Relaxed surfaces of GaAsO4 (C2221)

Miller indices refer to the conventional cell with roughly a = 7.0 Å, b = 7.0 Å, c = 7.2 Å. A slab's termination, or an adsorbate's site, needn't be the most stable one. Unless it was free, the lattice is the bulk crystal's, which may come from another functional.

A (101) slab (10 As, 10 Ga and 40 O atoms), relaxed in r2SCAN+rVV10:
60
Lattice="6.8852 0 0 0 9.8878 0 0 0 26.3232" pbc="T T F"
O 5.104 9.446 7.005
O 1.079 9.835 7.099
O 0.715 4.449 7.435
O 6.837 7.284 7.398
As 6.537 8.951 7.515
Ga 0.898 6.114 8.387
Ga 1.542 0.576 8.741
As 0.309 3.603 8.858
O 2.225 7.164 9.137
O 1.402 2.358 9.158
O 5.653 2.965 9.191
O 6.883 9.387 9.297
O 3.173 0.281 9.5
O 4.895 7.428 9.681
O 0.389 4.998 9.846
O 3.603 4.994 9.82
As 3.476 6.638 10.142
Ga 4.733 3.773 10.58
Ga 5.793 8.698 10.633
As 3.477 0.851 11.063
O 3.621 2.502 11.303
O 4.899 0.108 11.559
O 3.298 7.059 11.771
O 6.836 7.966 11.931
O 2.153 0.348 11.978
O 5.484 4.708 11.992
O 0.133 2.592 12.339
O 1.446 4.993 12.273
As 0.03 4.232 12.75
Ga 1.189 1.347 13.162
Ga 2.364 6.291 13.162
As 0.03 8.351 13.574
O 0.133 0.103 13.984
O 1.446 7.59 14.05
O 2.153 2.347 14.345
O 5.484 7.875 14.332
O 6.836 4.616 14.392
O 3.298 5.524 14.552
O 4.899 2.587 14.764
O 3.621 0.193 15.02
As 3.477 1.844 15.26
Ga 5.793 3.885 15.691
Ga 4.733 8.809 15.743
As 3.476 5.945 16.181
O 0.389 7.585 16.477
O 3.603 7.588 16.503
O 4.895 5.155 16.642
O 3.173 2.414 16.824
O 6.883 3.196 17.026
O 5.653 9.618 17.132
O 1.402 0.337 17.165
O 2.225 5.419 17.186
As 0.309 8.979 17.465
Ga 1.542 2.119 17.582
Ga 0.898 6.469 17.936
As 6.537 3.631 18.808
O 6.837 5.299 18.925
O 0.715 8.134 18.889
O 1.079 2.748 19.225
O 5.104 3.137 19.318

A (110) slab (6 As, 6 Ga and 24 O atoms), relaxed in r2SCAN+rVV10:
36
Lattice="4.8939 0 0 0 7.0267 0 0 0 26.987" pbc="T T F"
O 3.67 1.247 7.144
O 1.059 3.135 7.932
As 2.886 0.037 8.031
O 1.232 0.152 8.001
O 3.31 5.434 8.038
Ga 0.126 1.574 8.434
As 1.643 3.601 9.448
O 3.75 0.381 9.529
O 3.274 3.584 9.821
Ga 4.03 5.386 9.876
O 0.951 5.026 10.005
O 0.923 2.185 10.202
O 3.607 5.628 11.688
Ga 0.615 1.744 11.987
O 3.725 1.449 12.167
O 1.398 0.131 12.33
As 3.061 6.966 12.537
O 1.257 3.213 12.814
O 3.384 6.727 14.173
As 1.58 3.452 14.45
O 3.243 3.644 14.657
O 0.917 4.962 14.82
Ga 4.027 5.257 15
O 1.034 2.115 15.299
O 3.718 5.699 16.785
O 3.691 1.512 16.982
Ga 0.612 1.873 17.111
O 1.368 0.071 17.166
As 2.998 0.088 17.539
O 0.891 3.894 17.458
Ga 4.515 5.087 18.553
O 1.332 1.921 18.949
As 1.755 3.551 18.956
O 3.41 3.666 18.986
O 3.582 6.648 19.055
O 0.971 4.76 19.843

A (011) slab (10 As, 10 Ga and 40 O atoms), relaxed in r2SCAN+rVV10:
60
Lattice="6.9566 0 0 0 9.8377 0 0 0 25.9868" pbc="T T F"
O 1.488 6.552 7.044
O 3.708 8.433 7.205
O 1.01 1.202 7.273
O 0.155 3.936 7.493
As 2.481 7.665 7.891
As 0.84 2.596 8.216
Ga 1.195 5.303 8.353
Ga 0.317 0.091 8.707
O 2.169 3.579 8.875
O 1.451 8.578 8.923
O 2.859 6.413 9.139
O 5.666 9.246 9.266
O 3.611 1.286 9.556
O 0.17 1.805 9.563
O 4.932 4.045 9.573
O 0.032 5.869 9.656
Ga 3.513 3.023 10.087
As 4.598 0.151 10.335
As 5.832 5.068 10.563
Ga 3.347 7.031 10.81
O 3.59 8.828 10.999
O 4.891 6.216 11.356
O 5.319 1.029 11.588
O 3.228 3.496 11.832
O 6.609 4.173 11.761
O 2.013 6.626 11.992
O 1.429 1.57 12.096
O 0.138 8.702 12.12
Ga 6.855 0.649 12.512
As 2.281 2.71 12.993
As 1.104 7.628 12.993
Ga 6.855 4.77 13.475
O 1.429 3.849 13.891
O 0.138 6.554 13.867
O 2.013 8.63 13.995
O 6.609 1.246 14.225
O 3.228 1.923 14.155
O 5.319 4.39 14.399
O 4.891 9.041 14.631
O 3.59 6.429 14.988
Ga 3.347 8.226 15.176
As 5.832 0.351 15.424
As 4.598 5.268 15.651
Ga 3.513 2.396 15.9
O 0.032 9.388 16.33
O 4.932 1.374 16.414
O 0.17 3.614 16.424
O 3.611 4.133 16.431
O 5.666 6.011 16.72
O 2.859 8.844 16.848
O 2.169 1.84 17.112
O 1.451 6.679 17.063
Ga 0.317 5.328 17.28
Ga 1.195 0.116 17.634
As 0.84 2.823 17.77
As 2.481 7.592 18.096
O 0.155 1.483 18.494
O 1.01 4.217 18.714
O 3.708 6.823 18.782
O 1.488 8.705 18.943

A (001) slab (8 As, 8 Ga and 32 O atoms), relaxed in r2SCAN+rVV10 with the first 18 atoms held:
48
Lattice="6.8852 0 0 0 6.9566 0 0 0 27.9933" pbc="T T F"
O 5.518 3.313 12.056
O 2.075 6.791 12.056
As 0 2.347 12.24
As 3.443 5.825 12.24
O 1.367 3.313 12.424
O 4.81 6.791 12.424
O 6.796 1.458 13.669
O 3.353 4.936 13.669
Ga 5.736 0 13.997
Ga 2.293 3.478 13.997
O 3.353 2.02 14.324
O 6.796 5.499 14.324
O 4.81 0.165 15.569
O 1.367 3.644 15.569
As 3.443 1.132 15.753
As 0 4.61 15.753
O 2.075 0.165 15.938
O 5.518 3.644 15.938
O 4.162 1.113 7.328
O 6.662 5.67 7.341
Ga 5.427 6.81 7.787
O 1.501 3.653 8.137
As 0.212 4.489 8.611
O 1.998 0.305 8.92
O 5.632 3.629 8.851
As 3.499 1.045 8.95
O 4.733 6.911 9.474
O 3.424 2.324 10
O 0.205 5.388 10.078
Ga 4.701 3.597 10.421
Ga 1.105 6.899 10.509
O 0.08 1.431 10.825
O 3.496 4.905 10.841
O 3.523 2.047 17.169
O 0.054 5.53 17.153
Ga 4.548 3.535 17.484
Ga 1.258 6.838 17.573
O 3.648 5.047 17.915
O 6.867 1.154 17.993
O 1.29 3.524 18.519
As 0.056 2.433 19.043
O 5.441 3.173 19.073
O 2.189 6.806 19.143
As 3.654 5.946 19.382
O 4.944 6.782 19.857
Ga 1.984 3.625 20.206
O 0.719 2.366 20.665
O 3.22 4.765 20.652

A (110) slab (10 As, 10 Ga and 40 O atoms), relaxed in r2SCAN+rVV10 with the first 24 atoms held:
60
Lattice="4.8939 0 0 0 7.0267 0 0 0 36.7742" pbc="T T F"
As 1.516 3.513 14.29
O 3.4 6.842 14.349
O 3.165 3.698 14.582
O 0.822 4.942 14.851
O 0.948 2.084 14.979
Ga 3.934 5.27 15.123
Ga 0.657 1.757 16.757
O 3.643 5.598 16.902
O 3.769 1.429 17.03
O 1.426 0.184 17.299
O 1.191 3.329 17.532
As 3.075 0 17.591
As 1.466 3.513 19.183
O 3.35 6.842 19.243
O 3.114 3.698 19.475
O 0.771 4.942 19.745
O 0.897 2.084 19.872
Ga 3.883 5.27 20.017
Ga 0.607 1.757 21.651
O 3.593 5.598 21.796
O 3.719 1.429 21.923
O 1.375 0.184 22.193
O 1.14 3.329 22.425
As 3.024 0 22.485
O 3.681 1.249 7.223
O 1.245 0.168 8.035
O 1.075 3.185 7.98
As 2.899 0.038 8.118
O 3.303 5.434 8.143
Ga 0.16 1.598 8.456
As 1.619 3.646 9.513
O 3.739 0.388 9.622
O 3.231 3.636 9.964
Ga 3.99 5.427 10.023
O 0.912 5.057 10.083
O 0.904 2.186 10.21
O 3.618 5.696 11.856
Ga 0.602 1.77 11.996
O 3.722 1.511 12.271
O 1.406 0.198 12.455
O 1.219 3.354 12.647
As 3.068 0.013 12.698
As 1.473 3.526 24.076
O 3.322 6.867 24.127
O 3.135 3.711 24.32
O 0.819 5.024 24.503
Ga 3.939 5.284 24.778
O 0.922 2.183 24.919
O 3.636 5.699 26.565
O 3.629 1.543 26.691
O 1.31 0.123 26.81
Ga 0.55 1.913 26.751
O 0.802 3.901 27.152
As 2.921 0.133 27.261
Ga 4.381 5.111 28.319
O 1.237 1.921 28.631
As 1.642 3.552 28.656
O 3.295 3.681 28.739
O 3.465 6.698 28.795
O 0.86 4.762 29.551

A (101) slab (16 As, 16 Ga and 64 O atoms), relaxed in r2SCAN+rVV10 with the first 34 atoms held:
96
Lattice="6.8852 0 0 0 9.8878 0 0 0 33.7387" pbc="T T F"
As 0 8.336 13.593
O 0.09 0.089 13.967
O 1.367 7.525 14.15
O 2.075 2.348 14.385
O 6.796 4.637 14.367
O 3.353 5.499 14.428
O 5.518 7.787 14.41
O 4.81 2.61 14.645
O 3.532 0.159 14.828
As 3.443 1.8 15.202
Ga 5.736 3.844 15.633
Ga 4.592 8.788 15.633
As 3.443 5.889 16.065
O 3.532 7.53 16.439
O 4.81 5.078 16.622
O 3.353 2.19 16.839
O 6.796 3.051 16.9
O 2.075 5.34 16.881
O 5.518 9.789 16.857
O 1.367 0.163 17.117
O 0.09 7.599 17.3
As 0 9.24 17.674
Ga 2.293 1.397 18.105
Ga 1.149 6.341 18.105
As 0 3.442 18.537
O 0.09 5.082 18.911
O 1.367 2.631 19.094
O 2.075 7.342 19.329
O 6.796 9.63 19.311
O 3.353 0.604 19.372
O 5.518 2.893 19.353
O 4.81 7.604 19.588
O 3.532 5.152 19.772
As 3.443 6.793 20.145
O 5.064 9.444 7.036
O 1.04 9.839 7.117
O 0.696 4.44 7.42
O 6.803 7.284 7.395
As 6.502 8.949 7.533
Ga 0.877 6.11 8.365
Ga 1.509 0.574 8.762
As 0.277 3.606 8.848
O 2.207 7.164 9.103
O 1.365 2.359 9.165
O 5.616 2.974 9.17
O 6.856 9.373 9.319
O 3.14 0.264 9.514
O 4.873 7.404 9.704
O 0.356 5.006 9.825
O 3.541 4.992 9.844
As 3.432 6.641 10.142
Ga 4.692 3.766 10.567
Ga 5.772 8.676 10.652
As 3.445 0.831 11.079
O 3.605 2.482 11.305
O 4.856 0.068 11.584
O 3.206 7.105 11.755
O 2.105 0.355 11.985
O 5.451 4.713 11.961
O 6.815 7.933 11.956
O 1.4 4.999 12.246
O 0.098 2.592 12.33
As 6.873 4.235 12.731
Ga 2.303 6.298 13.144
Ga 1.145 1.355 13.175
Ga 4.587 3.886 20.563
Ga 5.745 8.831 20.595
As 3.431 1.006 21.008
O 3.541 2.649 21.409
O 4.843 0.243 21.493
O 2.008 0.529 21.778
O 5.548 4.887 21.754
O 3.372 7.196 21.782
O 6.648 8.024 21.984
O 1.413 5.173 22.155
O 0.163 2.759 22.434
As 0.002 4.41 22.66
Ga 2.329 6.453 23.087
Ga 1.249 1.475 23.172
As 6.875 8.488 23.597
O 0.098 0.25 23.894
O 3.799 0.235 23.913
O 1.431 7.725 24.035
O 6.582 4.977 24.224
O 3.413 5.756 24.42
O 2.173 2.267 24.569
O 4.808 2.883 24.574
O 5.649 7.965 24.636
As 3.72 1.635 24.891
Ga 4.951 4.667 24.977
Ga 4.319 9.019 25.373
As 3.06 6.18 26.206
O 4.139 0.801 26.319
O 3.36 7.845 26.344
O 4.482 5.29 26.621
O 1.622 5.685 26.703

A (011) slab (16 As, 16 Ga and 64 O atoms), relaxed in r2SCAN+rVV10 with the first 34 atoms held:
96
Lattice="6.9566 0 0 0 9.8377 0 0 0 33.3635" pbc="T T F"
Ga 0 4.769 13.402
O 0.165 6.54 13.841
O 1.458 3.793 13.929
O 3.313 1.884 14.099
O 2.02 8.586 14.058
O 6.791 1.125 14.347
O 5.499 4.261 14.388
O 4.936 9.054 14.516
O 3.644 6.308 14.605
Ga 3.478 8.079 15.044
As 5.825 0.3 15.452
As 4.61 5.219 15.452
Ga 3.478 2.359 15.861
O 3.644 4.13 16.3
O 4.936 1.384 16.388
O 5.499 6.177 16.517
O 6.791 9.312 16.558
O 2.02 1.852 16.847
O 3.313 8.554 16.806
O 1.458 6.645 16.975
O 0.165 3.898 17.064
Ga 0 5.669 17.503
As 1.132 2.81 17.911
As 2.347 7.728 17.911
Ga 0 9.788 18.32
O 0.165 1.721 18.759
O 1.458 8.812 18.847
O 2.02 3.767 18.975
O 3.313 6.903 19.017
O 6.791 6.144 19.265
O 5.499 9.28 19.306
O 4.936 4.236 19.434
O 3.644 1.489 19.522
Ga 3.478 3.26 19.962
O 1.561 6.605 7.042
O 3.772 8.489 7.237
O 1.053 1.225 7.29
O 0.208 3.971 7.473
As 2.542 7.714 7.91
As 0.88 2.631 8.213
Ga 1.243 5.343 8.328
Ga 0.361 0.13 8.743
O 2.214 3.613 8.865
O 1.504 8.619 8.942
O 2.915 6.454 9.147
O 5.723 9.28 9.335
O 3.66 1.307 9.616
O 0.199 1.86 9.564
O 4.966 4.073 9.559
O 0.044 5.929 9.591
Ga 3.546 3.06 10.089
As 4.653 0.184 10.403
As 5.883 5.104 10.523
Ga 3.403 7.057 10.823
O 3.651 8.849 11.062
O 4.942 6.221 11.359
O 5.374 1.059 11.659
O 6.718 4.206 11.683
O 3.232 3.525 11.831
O 2.045 6.638 11.974
O 1.444 1.571 12.095
O 0.187 8.709 12.123
Ga 6.9 0.637 12.583
As 2.325 2.687 12.991
As 1.139 7.625 12.992
As 4.617 0.404 20.371
As 5.803 5.341 20.372
Ga 3.422 7.392 20.78
O 3.666 9.157 21.241
O 4.922 6.458 21.268
O 5.524 1.391 21.39
O 6.711 4.504 21.533
O 3.24 3.822 21.681
O 1.896 6.969 21.705
O 1.464 1.807 22.004
O 0.173 9.017 22.302
Ga 6.881 0.972 22.54
As 2.405 2.925 22.84
As 1.175 7.845 22.96
Ga 0.068 4.969 23.274
O 0.182 6.721 23.747
O 3.522 2.099 23.772
O 1.487 3.956 23.804
O 3.677 6.169 23.799
O 2.245 8.586 24.028
O 6.393 1.574 24.216
O 4.982 9.247 24.421
O 5.692 4.415 24.499
Ga 3.839 7.899 24.62
Ga 4.722 2.686 25.035
As 4.358 5.397 25.151
As 6.02 0.315 25.454
O 3.686 4.058 25.891
O 4.532 6.804 26.073
O 0.294 9.377 26.126
O 5.039 1.423 26.322
